Relaxed structures: amorphous SiO2/HfO2 with an oxide layer of 75% Ge and 25% Ag

Each slab has the added oxide between SiO2 below and HfO2 above. Learned potentials melted, quenched and relaxed it. DFT then relaxed only its middle, for up to 12 steps.

A slab (Ag2Ge6Hf24O109Si24), relaxed in r2SCAN:
165
Lattice="10.5 0 0 0 10.5 0 0 0 29" pbc="T T F"
O 0.493 5.216 5.385
O 2.573 7.153 5.572
O 10.473 7.84 5.827
O 10.097 2.412 5.988
Si 1.056 6.641 6.01
O 5.292 7.533 6.092
O 3.752 9.564 6.125
O 7.954 8.522 6.238
Si 0.107 3.94 6.377
Si 3.743 7.962 6.425
O 7.368 5.939 6.452
O 5.491 1.182 6.591
Si 6.806 7.455 6.708
O 10.063 10.273 6.715
Si 9.496 8.738 6.78
O 2.925 1.389 6.863
Si 4.159 0.345 7.017
O 8.011 1.134 7.125
Si 9.605 1.288 7.096
O 1.523 3.655 7.081
O 6.892 3.44 7.245
O 9.396 4.462 7.314
Si 6.64 1.864 7.522
Si 7.82 4.749 7.478
O 1.114 6.364 7.602
Si 2.595 2.684 7.754
O 3.295 7.754 7.989
O 3.906 3.559 8.073
O 6.683 7.696 8.32
O 9.544 8.254 8.341
O 5.128 5.672 8.541
O 10.08 1.79 8.59
O 4.412 10.347 8.553
Si 2.109 6.927 8.734
O 7.615 5.301 8.996
O 6.284 1.548 9.087
O 2.072 2.208 9.19
Si 4.027 4.717 9.194
Si 6.416 6.373 9.204
O 2.687 5.6 9.445
Si 5.459 0.3 9.716
Si 0.55 2.381 9.746
O 1.247 7.838 9.721
Si 10.117 7.822 9.824
O 10.372 3.83 9.971
O 9.602 6.339 10.263
O 6.389 9.596 10.345
O 4.393 4.267 10.695
O 6.132 6.925 10.698
O 4.557 0.87 10.909
Si 9.567 4.862 10.939
O 9.778 8.794 11.087
O 0.755 1.676 11.204
O 8.084 4.268 11.366
Si 5.938 8.396 11.405
O 4.377 8.809 11.698
Si 3.835 4.219 12.228
Si 4.225 10.383 12.16
O 2.99 2.848 12.318
O 10.485 4.876 12.274
Si 1.886 1.667 12.431
O 2.708 0.259 12.545
Ag 9.268 1.432 12.574
O 1.031 7.521 12.607
Si 10.317 8.608 12.654
Ge 7.051 4.105 12.812
O 2.814 5.372 12.813
O 6.71 8.255 12.803
O 7.111 2.378 13.133
O 5.264 4.326 13.06
Ge 1.144 5.872 13.116
O 0.243 10.034 13.226
O 5.346 0.114 13.254
O 9.109 8.058 13.595
O 1.034 1.795 13.767
O 7.75 5.337 13.832
O 7.829 10.423 13.82
Si 7.702 8.794 13.981
Ge 6.51 1.075 14.241
O 9.487 3.393 14.535
O 0.376 5.763 14.706
Ge 0.994 0.239 14.787
Ge 9.215 5.116 14.836
O 5.056 1.447 15.245
O 7.316 8.549 15.524
O 1.305 9.157 15.513
O 2.441 1.124 15.69
Ge 9.181 2.189 15.729
Ag 5.067 3.768 15.736
O 10.152 0.784 15.8
O 7.481 1.669 15.77
Si 3.936 0.498 15.969
O 3.919 9.405 16.048
O 8.546 5.462 16.367
Hf 2.289 8.655 17.163
O 9.075 2.819 17.363
O 3.418 6.881 17.426
O 4.018 1 17.516
O 3.55 3.72 17.535
Hf 7.211 8.802 17.503
O 6.054 7.039 17.606
O 6.197 0.035 17.725
O 1.03 3.609 17.705
O 0.944 7.013 17.676
O 6.433 3.612 17.795
O 1.397 0.014 17.967
Hf 2.248 1.94 17.993
Hf 2.237 5.325 18.046
Hf 7.384 5.521 17.989
O 8.663 10.252 18.017
Hf 7.443 1.641 18.096
O 8.458 7.466 18.347
O 3.543 8.958 18.936
Hf 4.687 7.161 19.113
Hf 4.759 0.083 19.216
Hf 10.243 0.118 19.18
Hf 10.049 3.467 19.157
Hf 4.81 3.611 19.202
O 8.907 5.127 19.219
Hf 10.151 6.952 19.202
O 3.588 5.364 19.504
O 6.081 1.823 19.643
O 8.832 1.822 19.564
O 0.875 1.863 19.629
O 3.512 1.977 19.583
O 6.043 8.816 19.614
O 0.895 5.285 19.665
O 6.09 5.392 19.659
O 0.413 8.784 19.699
O 4.911 0.081 21.326
O 10.162 0.078 21.322
O 4.911 3.585 21.328
O 10.163 3.579 21.318
O 4.91 7.081 21.329
O 10.16 7.078 21.319
O 2.191 0.077 21.526
O 7.441 0.077 21.512
O 2.192 3.576 21.522
O 7.441 3.577 21.513
O 2.191 7.079 21.524
O 7.438 7.075 21.52
Hf 1.078 1.827 21.807
Hf 6.326 1.827 21.803
Hf 1.079 5.327 21.804
Hf 6.324 5.325 21.811
Hf 1.077 8.826 21.807
Hf 6.326 8.827 21.806
Hf 3.665 0.077 22.914
Hf 8.912 0.075 22.904
Hf 3.663 3.577 22.915
Hf 8.914 3.575 22.903
Hf 3.663 7.077 22.916
Hf 8.915 7.074 22.905
O 2.518 1.827 23.339
O 4.961 1.83 23.28
O 7.768 1.825 23.327
O 10.209 1.83 23.278
O 2.518 5.328 23.335
O 4.961 5.328 23.29
O 7.769 5.323 23.333
O 10.21 5.324 23.275
O 2.519 8.828 23.338
O 4.963 8.83 23.284
O 7.769 8.828 23.328
O 10.21 8.823 23.278

A slab (Ag2Ge6Hf24O109Si24), relaxed in r2SCAN:
165
Lattice="10.5 0 0 0 10.5 0 0 0 29" pbc="T T F"
O 1.396 0.926 5.253
O 4.021 1.155 5.295
O 2.792 8.955 5.3
O 6.609 2.054 5.448
O 0.823 3.657 5.558
Si 2.76 0.124 5.713
O 9.337 1.757 5.7
O 4.731 3.863 5.823
O 4.261 6.503 5.75
Si 0.438 2.083 5.943
Si 5.057 2.26 5.981
O 1.676 6.366 6.147
Si 2.963 7.455 6.131
O 9.622 5.495 6.36
Si 7.914 2.068 6.454
Si 0.707 5.04 6.497
Si 5.08 5.308 6.548
O 6.716 5.609 6.561
Si 8.201 5.135 7.13
O 8.079 3.522 7.158
O 2.84 0.066 7.332
O 0.707 1.94 7.525
O 7.493 1.018 7.644
O 5.08 1.998 7.594
O 3.342 8.028 7.608
O 5.368 9.921 7.907
O 1.086 4.467 8.009
O 4.499 5.243 8.077
Si 3.788 9.513 8.101
Si 6.01 0.874 8.323
O 8.447 5.785 8.587
Si 0.792 3.009 8.728
O 2.055 2.184 9.446
Si 3.818 5.378 9.568
O 3.608 9.498 9.719
O 3.866 6.94 9.843
O 6.149 1.185 9.921
O 0.068 3.58 10.098
Si 8.239 6.09 10.12
O 2.356 4.929 10.154
O 7.743 7.682 10.294
O 4.839 4.596 10.496
O 7.424 4.849 10.71
Si 3.575 8.219 10.725
O 10.246 9.057 10.936
Si 2.415 1.698 10.956
O 9.611 6.435 10.961
Ag 9.157 0.427 11.082
Si 1.258 4.199 11.126
O 3.974 1.524 11.174
Si 9.054 7.955 11.279
O 1.607 0.344 11.368
Si 5.576 1.589 11.424
O 2.126 8.214 11.421
Si 6.056 4.59 11.527
O 8.136 1.994 11.822
Si 1.117 9.388 11.848
O 1.913 2.921 11.892
O 4.682 8.162 11.893
O 5.901 3.074 12.088
O 0.754 5.108 12.344
O 5.835 0.41 12.52
O 6.011 5.896 12.509
O 8.576 8.329 12.724
Si 5.284 7.229 13.082
Ge 8.702 2.545 13.331
O 8.88 4.321 13.351
O 0.841 9.272 13.441
Si 10.282 5.082 13.639
O 10.275 1.965 13.819
O 6.085 8.47 13.876
Ge 5.199 10.04 13.89
O 3.487 9.726 13.971
O 4.152 6.631 14.072
O 10.063 6.591 14.272
O 7.651 2.178 14.727
Hf 8.409 8.116 14.665
Ge 1.94 9.531 14.823
O 0.56 4.431 14.932
O 7.264 6.596 15.062
O 8.13 10.037 15.208
O 5.674 0.451 15.311
Si 7.26 0.834 15.546
Hf 0.714 2.315 15.515
O 1.49 0.492 15.586
Ge 4.432 6.18 15.736
O 1.776 8.26 16.046
O 5.632 4.905 16.14
O 2.504 2.949 16.208
O 2.795 5.623 16.159
Hf 0.22 6.196 16.245
O 9.411 7.841 16.436
Ge 7.324 5.544 16.466
O 9.063 5.185 16.606
O 4.842 7.618 16.585
O 9.931 2.351 17.002
O 7.319 1.293 17.144
Si 2.494 4.281 17.084
Ag 5.101 2.595 17.199
O 1.005 4.67 17.674
Ge 8.446 2.515 17.854
O 7.147 6.616 17.889
O 7.382 3.914 17.982
Hf 1.996 8.543 18.13
O 3.729 9.671 18.098
O 3.684 4.203 18.157
O 0.154 9.64 18.16
O 0.499 7.04 18.308
O 7.155 9.205 18.253
Hf 5.335 8.123 18.436
Hf 9.034 8.224 18.433
O 3.281 7.149 18.829
O 5.43 1.373 19.285
O 8.788 1.508 19.302
O 1.934 1.438 19.376
Hf 7.056 0.227 19.589
Hf 0.248 0.435 19.65
Hf 3.679 0.457 19.639
Hf 0.162 5.365 19.572
Hf 7.248 5.35 19.607
Hf 3.89 5.42 19.712
O 8.947 6.701 19.73
O 5.593 6.69 19.783
O 9.073 4.21 20.046
O 1.904 9.467 20.077
O 5.404 9.476 20.139
O 8.965 9.554 20.108
O 5.557 4.247 20.153
O 1.962 4.675 20.181
O 0.222 0.198 21.748
O 0.226 5.449 21.748
O 3.73 5.447 21.75
O 7.224 5.449 21.75
O 3.731 0.198 21.751
O 7.221 0.198 21.751
O 0.226 2.918 21.938
O 3.728 2.917 21.94
O 7.23 2.918 21.942
O 3.725 8.168 21.949
O 0.222 8.169 21.952
O 7.22 8.167 21.95
Hf 1.977 4.032 22.226
Hf 5.478 4.035 22.226
Hf 8.977 4.033 22.228
Hf 1.973 9.28 22.233
Hf 5.473 9.285 22.238
Hf 8.97 9.281 22.235
Hf 0.224 1.445 23.332
Hf 3.726 1.446 23.333
Hf 7.226 1.447 23.335
Hf 0.222 6.692 23.338
Hf 3.724 6.693 23.338
Hf 7.22 6.692 23.339
O 1.974 0.146 23.705
O 5.474 0.15 23.714
O 8.971 0.147 23.707
O 1.973 5.393 23.704
O 5.475 5.395 23.708
O 8.974 5.395 23.706
O 1.975 2.588 23.751
O 5.476 2.593 23.753
O 8.978 2.591 23.757
O 1.974 7.836 23.761
O 5.471 7.84 23.767
O 8.97 7.837 23.762

A slab (Ag2Ge6Hf24O109Si24), relaxed in r2SCAN:
165
Lattice="10.5 0 0 0 10.5 0 0 0 29" pbc="T T F"
O 1.267 0.123 5.26
O 2.345 2.781 5.432
O 0.49 7.967 5.365
O 6.557 0.323 5.455
O 9.202 10.196 5.501
O 3.813 0.568 5.572
O 9.549 5.747 5.753
Si 0.176 9.542 5.832
Si 2.338 1.19 5.89
O 1.743 5.409 5.918
O 5.148 8.707 5.861
O 7.135 4.186 6.078
O 4.388 4.452 6.145
Si 5.132 10.328 6.117
Si 0.481 6.482 6.151
O 7.004 6.656 6.174
Si 2.765 4.144 6.287
Si 7.849 10.387 6.386
Si 8.097 5.47 6.454
Si 6.256 7.944 6.793
Si 5.749 4.013 6.969
O 7.51 8.94 7.056
O 0.181 9.492 7.447
O 1.971 1.234 7.473
O 5.652 2.505 7.523
O 7.8 0.941 7.647
O 5.297 0.058 7.743
O 0.517 6.892 7.724
O 2.685 3.723 7.858
O 8.501 5.274 8.029
O 5.387 7.601 8.123
Si 6.307 1.23 8.294
O 5.978 4.854 8.359
Si 0.326 8.301 8.515
Ag 9.45 1.954 8.584
Si 2.272 2.344 8.603
Si 7.369 5.101 9.165
O 9.368 8.187 9.282
O 0.818 2.688 9.4
Si 5.104 8.037 9.629
O 3.79 8.95 9.567
O 1.341 8.54 9.699
O 6.683 1.308 9.814
O 3.287 2.037 9.794
O 7.763 3.748 9.924
O 7.527 6.407 10.079
O 6.336 8.919 10.189
Si 8.768 7.384 10.554
Si 2.572 9.022 10.622
O 4.804 6.814 10.697
Si 0.535 2.854 11.062
O 4.717 0.639 11.222
O 9.479 2.343 11.236
O 9.965 6.546 11.221
O 2.325 10.47 11.191
Si 6.203 1.159 11.383
Si 3.185 1.378 11.394
Si 8.125 3.264 11.436
O 0.584 4.369 11.637
O 1.696 2.135 11.811
O 8.182 8.234 11.793
Si 6.767 8.991 11.771
O 2.883 8.03 11.876
O 6.818 2.534 12.022
O 7.042 0.02 12.16
Si 4.329 7.362 12.179
O 8.522 4.571 12.264
Si 9.956 5.349 12.295
O 5.55 8.35 12.633
O 3.858 2.144 12.765
O 4.112 6.343 13.422
Ag 2.574 4.291 13.585
O 10.234 5.731 13.813
O 3.588 10.198 14.205
Ge 3.863 1.46 14.399
O 5.525 1.762 15.008
O 0.054 0.648 15.063
O 2.681 2.558 15.062
O 8.186 4.432 15.06
Ge 4.707 6.595 15.102
O 8.837 8.602 15.057
O 1.176 8.666 15.145
Si 9.714 5.037 15.246
O 6.386 6.972 15.201
O 0.243 3.828 15.459
Ge 2.69 9.416 15.537
Ge 10.177 9.539 15.58
O 4.699 4.929 15.661
O 3.63 7.787 15.945
Hf 0.94 2.103 16.094
Hf 6.585 4.293 16.155
O 7.965 0.577 16.414
Ge 6.306 1.054 16.45
O 9.617 6.182 16.366
Hf 7.963 7.394 16.396
O 2.633 0.404 16.495
O 5.342 10.362 17.215
O 6.53 2.661 17.334
O 9.989 9.608 17.397
O 7.102 5.564 17.493
O 9.922 1.893 17.617
O 7.427 8.623 17.739
O 1.754 2.672 17.833
O 1.907 5.582 17.907
O 2.046 8.985 17.891
Ge 8.898 0.481 18.009
Hf 3.094 7.264 18.146
O 4.165 2.119 18.209
O 4.51 5.827 18.295
Hf 3.557 0.124 18.436
Hf 3.3 3.982 18.421
O 4.437 8.627 18.806
O 7.465 0.563 19.182
O 10.092 7.416 19.312
Hf 6.269 9.203 19.263
Hf 5.877 2.232 19.433
Hf 0.511 2.305 19.406
Hf 6.23 5.496 19.427
Hf 0.617 9.12 19.355
O 10.047 4.01 19.456
Hf 0.555 5.69 19.462
O 9.991 0.346 19.571
O 2.091 0.395 19.817
O 5.048 0.397 19.844
O 4.805 3.931 19.777
O 7.28 3.837 19.875
O 2.123 7.333 19.907
O 6.954 7.345 19.927
O 2.075 3.906 19.958
O 0.928 2.143 21.527
O 6.174 2.148 21.532
O 0.919 5.646 21.531
O 6.171 5.642 21.517
O 0.921 9.137 21.533
O 6.174 9.138 21.526
O 3.452 2.141 21.726
O 8.701 2.145 21.721
O 3.445 5.642 21.719
O 8.699 5.645 21.73
O 3.449 9.14 21.72
O 8.7 9.146 21.733
Hf 2.337 0.391 22.012
Hf 7.588 0.395 22.016
Hf 2.335 3.892 22.01
Hf 7.584 3.895 22.011
Hf 2.331 7.392 22.014
Hf 7.587 7.394 22.011
Hf 4.92 2.142 23.115
Hf 10.171 2.144 23.11
Hf 4.922 5.641 23.102
Hf 10.17 5.643 23.118
Hf 4.92 9.139 23.108
Hf 10.172 9.143 23.12
O 0.965 0.394 23.483
O 3.774 0.39 23.539
O 6.213 0.391 23.484
O 9.025 0.4 23.544
O 0.965 3.895 23.483
O 3.773 3.893 23.536
O 6.214 3.898 23.483
O 9.023 3.892 23.54
O 0.964 7.394 23.492
O 3.773 7.392 23.535
O 6.213 7.388 23.479
O 9.022 7.395 23.545

A slab (Ag2Ge6Hf24O109Si24), relaxed in r2SCAN:
165
Lattice="10.5 0 0 0 10.5 0 0 0 29" pbc="T T F"
O 7.506 3.908 5.185
O 5.923 6.235 5.374
O 10.264 2.8 5.462
Si 6.281 4.722 5.946
Si 8.931 3.667 5.971
O 4.933 3.802 6.018
O 3.517 6.931 6.003
O 5.306 8.948 6.016
O 1.143 0.468 6.092
O 2.437 2.69 6.098
Si 5.055 7.336 6.24
O 4.754 1.205 6.31
O 9.44 5.187 6.281
Si 0.943 2.064 6.377
O 1.452 8.335 6.498
Si 3.985 2.627 6.647
O 1.377 5.684 6.823
Si 2.263 7.018 7.006
Si 4.836 10.209 6.975
Si 1.723 9.815 7.077
O 8.547 2.899 7.354
O 6.855 5.044 7.435
O 3.308 9.922 7.402
Si 10.419 5.594 7.502
O 5.298 7.05 7.827
O 0.447 2.175 7.947
O 3.798 2.827 8.251
O 10.167 6.987 8.278
O 5.816 10.239 8.281
Si 6.586 6.3 8.419
Si 9.658 3 8.532
O 7.691 7.498 8.484
O 1.031 9.946 8.499
O 2.628 7.058 8.587
O 10.247 4.505 8.684
Si 9.048 7.452 9.385
Si 3.916 2.59 9.843
O 6.325 5.707 9.847
Si 5.181 10.162 9.78
O 9.137 2.455 9.937
O 4.1 8.968 9.858
Si 3.08 7.729 9.979
O 9.63 8.84 9.956
Si 0.639 9.463 10.042
O 4.492 1.096 10.146
O 2.432 2.822 10.417
O 4.837 3.706 10.577
O 1.691 8.324 10.568
O 8.678 6.489 10.66
O 6.36 9.761 10.819
O 3.757 6.546 10.886
Ge 5.041 5.375 10.972
O 0.607 0.065 11.245
Si 9.354 3.043 11.44
O 0.275 3.824 11.522
O 8.157 4.081 11.717
Si 1.796 3.323 11.81
Si 7.864 5.663 11.819
O 6.224 5.745 12.248
O 2.653 4.556 12.43
Si 6.239 9.674 12.431
O 9.375 1.818 12.503
Ge 0.378 0.935 12.771
O 1.72 2.046 12.797
O 4.808 8.939 12.793
O 6.123 0.683 12.969
O 7.479 8.861 13.059
O 8.516 6.186 13.21
O 4.685 2.933 13.503
O 2.218 8.8 13.573
O 10.133 8.425 13.849
Si 5.107 1.505 13.938
O 1.196 6.366 13.95
Ge 8.534 7.776 13.913
Si 3.703 9.303 13.91
Ge 2.518 5.235 14.033
O 3.819 0.42 14.265
Ag 5.993 4.506 14.312
O 0.419 0.365 14.43
Si 1.084 7.923 14.389
O 3.92 6.101 14.625
O 2.035 3.922 15.073
O 5.77 1.359 15.437
O 4.125 8.779 15.381
O 8.083 7.421 15.552
O 8.447 1.085 15.694
Ge 10.15 0.936 15.918
O 7.482 3.939 15.913
O 1.298 8.034 15.993
O 0.309 2.432 16.544
Hf 4.214 6.91 16.462
Hf 4.329 0.175 16.566
Ge 2.705 3.552 16.628
Hf 7.845 5.759 16.617
O 3.561 2.071 16.708
Hf 7.163 2.16 16.759
O 5.811 5.896 17.006
O 3.2 5.261 17.158
O 10.345 10.259 17.244
O 5.085 8.793 17.5
O 9.489 5.016 17.663
O 2.628 10.222 17.682
O 5.925 0.698 17.79
Ag 7.414 8.944 17.835
Hf 1.05 8.603 17.93
O 1.863 3.598 18.181
O 8.689 1.86 18.317
Hf 10.299 3.188 18.34
O 3.096 7.542 18.304
O 7.683 6.612 18.442
O 6.317 3.234 18.514
O 0.871 6.74 18.762
O 9.575 8.414 18.753
Si 4.421 8.364 18.931
Hf 9.53 0.108 19.246
Hf 2.37 5.384 19.164
Hf 6.084 5.355 19.285
Hf 2.423 0.786 19.428
O 0.568 1.644 19.429
Hf 9.463 6.251 19.382
O 5.303 7.206 19.517
Hf 5.987 1.539 19.586
O 4.096 1.8 19.691
O 4.188 4.715 19.832
O 0.98 9.71 19.801
O 0.51 4.575 19.878
O 4.077 9.63 19.863
O 7.651 10.311 19.862
O 7.895 4.726 19.968
O 2.485 0.557 21.512
O 5.985 0.561 21.512
O 9.486 0.556 21.514
O 2.483 5.804 21.497
O 5.981 5.808 21.496
O 9.487 5.805 21.5
O 2.485 3.275 21.697
O 5.986 3.279 21.699
O 9.489 3.275 21.695
O 2.484 8.53 21.704
O 5.986 8.533 21.707
O 9.484 8.529 21.703
Hf 0.737 4.392 21.978
Hf 4.234 4.391 21.978
Hf 7.738 4.391 21.976
Hf 0.735 9.644 21.995
Hf 4.235 9.643 21.995
Hf 7.736 9.645 21.997
Hf 2.485 1.807 23.095
Hf 5.987 1.809 23.094
Hf 9.487 1.809 23.094
Hf 2.484 7.05 23.086
Hf 5.984 7.051 23.086
Hf 9.484 7.053 23.087
O 7.733 5.757 23.45
O 0.738 0.51 23.471
O 4.236 0.509 23.47
O 7.736 0.512 23.471
O 0.735 2.954 23.513
O 4.234 2.952 23.511
O 7.738 2.954 23.509
O 0.738 5.755 23.455
O 4.233 5.754 23.454
O 0.733 8.197 23.517
O 4.233 8.195 23.515
O 7.735 8.197 23.519

A slab (Ag2Ge6Hf24O109Si24), relaxed in r2SCAN:
165
Lattice="10.5 0 0 0 10.5 0 0 0 29" pbc="T T F"
O 0.204 5.249 5.232
O 2.096 7.242 5.365
O 9.776 2.42 5.487
O 7.091 1.838 5.633
O 10 7.893 5.588
O 7.37 8.236 5.57
O 4.869 7.239 5.701
O 8.949 10.359 5.696
Si 0.604 6.722 5.853
Si 8.625 1.405 6.119
Si 10.411 3.842 6.069
O 4.255 3.054 6.237
Si 3.409 7.758 6.21
Si 8.78 8.806 6.169
O 3.461 9.398 6.234
Si 6.324 7.329 6.423
Si 5.748 2.313 6.52
O 7.015 5.874 6.612
O 1.421 3.504 6.652
O 5.224 0.851 7.041
O 9.135 4.276 6.982
O 2.651 1.291 7.228
Si 2.862 2.906 7.159
Si 3.783 0.12 7.266
O 6.499 3.457 7.392
Si 7.624 4.631 7.436
O 0.657 6.54 7.47
O 3.221 7.095 7.688
O 8.755 1.414 7.762
O 8.639 8.682 7.817
O 6.136 8.044 7.886
Si 1.826 6.92 8.511
O 3.176 3.6 8.617
O 3.758 9.966 8.727
Si 7.291 8.768 8.777
O 7.843 4.937 9
O 7.026 10.352 9.024
Si 8.054 1.089 9.254
O 1.713 8.324 9.327
O 1.841 5.697 9.545
O 7.384 2.468 9.753
Si 2.613 9.597 9.782
Si 2.794 4.461 9.935
O 7.608 7.876 10.062
O 1.583 0.305 10.24
Si 7.694 3.973 10.286
O 4.091 5.124 10.618
O 8.729 0.559 10.694
O 2.024 3.512 10.977
O 9.026 4.025 11.189
O 6.502 4.454 11.237
O 3.344 9.613 11.274
O 5.707 6.97 11.633
Si 7.09 7.801 11.588
Si 5.283 5.398 11.665
Si 2.097 0.077 11.805
O 6.938 9.375 11.97
Si 8.024 0.096 12.108
Si 1.747 2.978 12.473
O 8.19 7.119 12.522
O 2.388 1.472 12.579
O 1.137 9.571 12.559
O 7.059 1.204 12.848
O 0.166 2.868 12.764
Si 9.438 3.923 12.756
O 4.882 4.951 13.161
O 9.106 10.238 13.229
O 9.845 5.343 13.392
Ag 5.145 10.479 13.454
O 2.344 3.979 13.576
O 8.234 3.468 13.713
Si 9.078 6.705 13.822
Ge 0.013 9.387 13.829
O 3.073 6.908 13.984
Ge 3.424 5.225 14.083
O 10.304 7.715 14.053
Ge 7.352 2.136 14.353
O 3.576 9.398 14.416
O 5.788 2.523 14.918
Si 3.825 7.959 15.039
O 8.152 6.674 15.134
O 5.46 7.648 15.084
O 0.565 10.257 15.208
Ag 2.941 0.724 15.355
O 8.184 1.464 15.734
O 0.256 2.107 15.828
O 3.687 4.968 15.79
Ge 6.651 6.773 16.028
Ge 9.719 0.549 16.088
O 8.799 9.43 16.207
O 1.005 5.074 16.434
O 6.266 5.163 16.354
Hf 5.099 3.555 16.494
O 3.197 7.7 16.524
O 3.524 2.293 16.662
Ge 0.317 3.536 16.788
Hf 2.707 5.734 17.5
O 6.849 7.579 17.647
O 9.366 3.515 17.838
O 9.555 0.586 17.909
O 6.41 3.053 17.973
Hf 8.147 9.152 18.015
O 4.127 10.426 18.128
O 1.631 0.002 18.183
O 6.981 0.251 18.24
O 1.409 3.244 18.204
O 1.447 7.206 18.192
Hf 2.854 1.645 18.414
O 4.071 4.264 18.355
Hf 8.109 2.008 18.503
Hf 2.946 8.752 18.559
O 4.018 6.856 18.707
O 9.65 8.796 19.308
Hf 5.482 0.109 19.662
Hf 0.283 0.178 19.673
Hf 5.46 3.594 19.689
O 9.552 5.476 19.66
Hf 0.245 7.023 19.75
Hf 5.708 7.245 19.658
O 4.321 1.861 19.797
Hf 0.118 3.783 19.752
O 9.527 1.959 19.979
O 4.402 8.883 20.019
O 6.408 5.384 20.093
O 6.926 8.873 20.052
O 1.611 1.734 20.18
O 6.853 1.968 20.183
O 1.563 5.327 20.152
O 1.607 8.9 20.183
O 0.414 0.127 21.808
O 5.663 0.126 21.809
O 0.414 3.625 21.805
O 5.663 3.626 21.81
O 0.412 7.131 21.807
O 5.663 7.125 21.806
O 2.942 0.13 22.002
O 8.192 0.123 22.007
O 2.942 3.629 22.004
O 8.19 3.622 22.004
O 2.941 7.131 21.999
O 8.191 7.127 22.005
Hf 1.828 1.879 22.29
Hf 7.076 1.873 22.293
Hf 1.827 5.381 22.287
Hf 7.077 5.375 22.292
Hf 1.824 8.88 22.288
Hf 7.077 8.876 22.293
Hf 4.411 0.127 23.393
Hf 9.664 0.125 23.395
Hf 4.413 3.628 23.395
Hf 9.664 3.624 23.391
Hf 4.411 7.129 23.39
Hf 9.664 7.128 23.393
O 0.459 1.879 23.763
O 3.266 1.88 23.819
O 5.708 1.876 23.767
O 8.517 1.876 23.82
O 0.46 5.38 23.76
O 3.267 5.381 23.814
O 5.71 5.38 23.766
O 8.519 5.375 23.816
O 0.455 8.88 23.763
O 3.26 8.88 23.818
O 5.702 8.876 23.761
O 8.512 8.876 23.826
